Relaxed crystal structures

MgCrN2 (P63/mmc), relaxed in r2SCAN:
{"group": "P6_3/mmc", "cell": {"a": 2.801, "c": 10.203}, "sites": [["Mg", "2a", 0, 0, 0], ["Cr", "2d", "1/3", "2/3", 0.75], ["N", "4f", "1/3", "2/3", 0.134]]}

MgMoN2 (P-6m2), relaxed in r2SCAN:
{"group": "P-6m2", "cell": {"a": 2.903, "c": 21.347}, "sites": [["Mg", "2g", 0, 0, 0.1269], ["Mg", "2h", "1/3", "2/3", 0.3769], ["Mo", "1a", 0, 0, 0], ["Mo", "2h", "1/3", "2/3", 0.2499], ["Mo", "1f", "2/3", "1/3", 0.5], ["N", "2h", "1/3", "2/3", 0.0611], ["N", "2i", "2/3", "1/3", 0.1895], ["N", "2i", "2/3", "1/3", 0.3111], ["N", "2g", 0, 0, 0.4395]]}

MgMoN2 (P-6m2), relaxed in r2SCANh:
{"group": "P-6m2", "cell": {"a": 2.893, "c": 21.291}, "sites": [["Mg", "2g", 0, 0, 0.1269], ["Mg", "2h", "1/3", "2/3", 0.3769], ["Mo", "1a", 0, 0, 0], ["Mo", "2h", "1/3", "2/3", 0.2499], ["Mo", "1f", "2/3", "1/3", 0.5], ["N", "2h", "1/3", "2/3", 0.061], ["N", "2i", "2/3", "1/3", 0.1897], ["N", "2i", "2/3", "1/3", 0.311], ["N", "2g", 0, 0, 0.4397]]}

MgWN2 (P-6m2), no spin, relaxed in r2SCAN:
{"group": "P-6m2", "cell": {"a": 2.904, "c": 5.398}, "sites": [["Mg", "1a", 0, 0, 0], ["W", "1d", "1/3", "2/3", 0.5], ["N", "2i", "2/3", "1/3", 0.26]]}

MgWN2 (P-6m2), relaxed in r2SCAN:
{"group": "P-6m2", "cell": {"a": 2.906, "c": 26.682}, "sites": [["Mg", "2i", "2/3", "1/3", 0.099], ["Mg", "2h", "1/3", "2/3", 0.3001], ["Mg", "1d", "1/3", "2/3", 0.5], ["W", "1a", 0, 0, 0], ["W", "2h", "1/3", "2/3", 0.198], ["W", "2g", 0, 0, 0.3989], ["N", "2h", "1/3", "2/3", 0.0487], ["N", "2g", 0, 0, 0.1494], ["N", "2g", 0, 0, 0.2473], ["N", "2i", "2/3", "1/3", 0.3502], ["N", "2i", "2/3", "1/3", 0.4474]]}

MgWN2 (R3m), relaxed in r2SCAN:
{"group": "R3m", "cell": {"a": 2.903, "c": 80.387}, "sites": [["Mg", "3a", 0, 0, 0.0339], ["Mg", "3a", 0, 0, 0.7672], ["Mg", "3a", 0, 0, 0.5005], ["Mg", "3a", 0, 0, 0.5662], ["Mg", "3a", 0, 0, 0.9662], ["W", "3a", 0, 0, 0], ["W", "3a", 0, 0, 0.7333], ["W", "3a", 0, 0, 0.4666], ["W", "3a", 0, 0, 0.2], ["W", "3a", 0, 0, 0.6], ["N", "3a", 0, 0, 0.683], ["N", "3a", 0, 0, 0.3838], ["N", "3a", 0, 0, 0.4163], ["N", "3a", 0, 0, 0.1171], ["N", "3a", 0, 0, 0.1496], ["N", "3a", 0, 0, 0.8505], ["N", "3a", 0, 0, 0.8828], ["N", "3a", 0, 0, 0.2503], ["N", "3a", 0, 0, 0.2828], ["N", "3a", 0, 0, 0.6503]]}
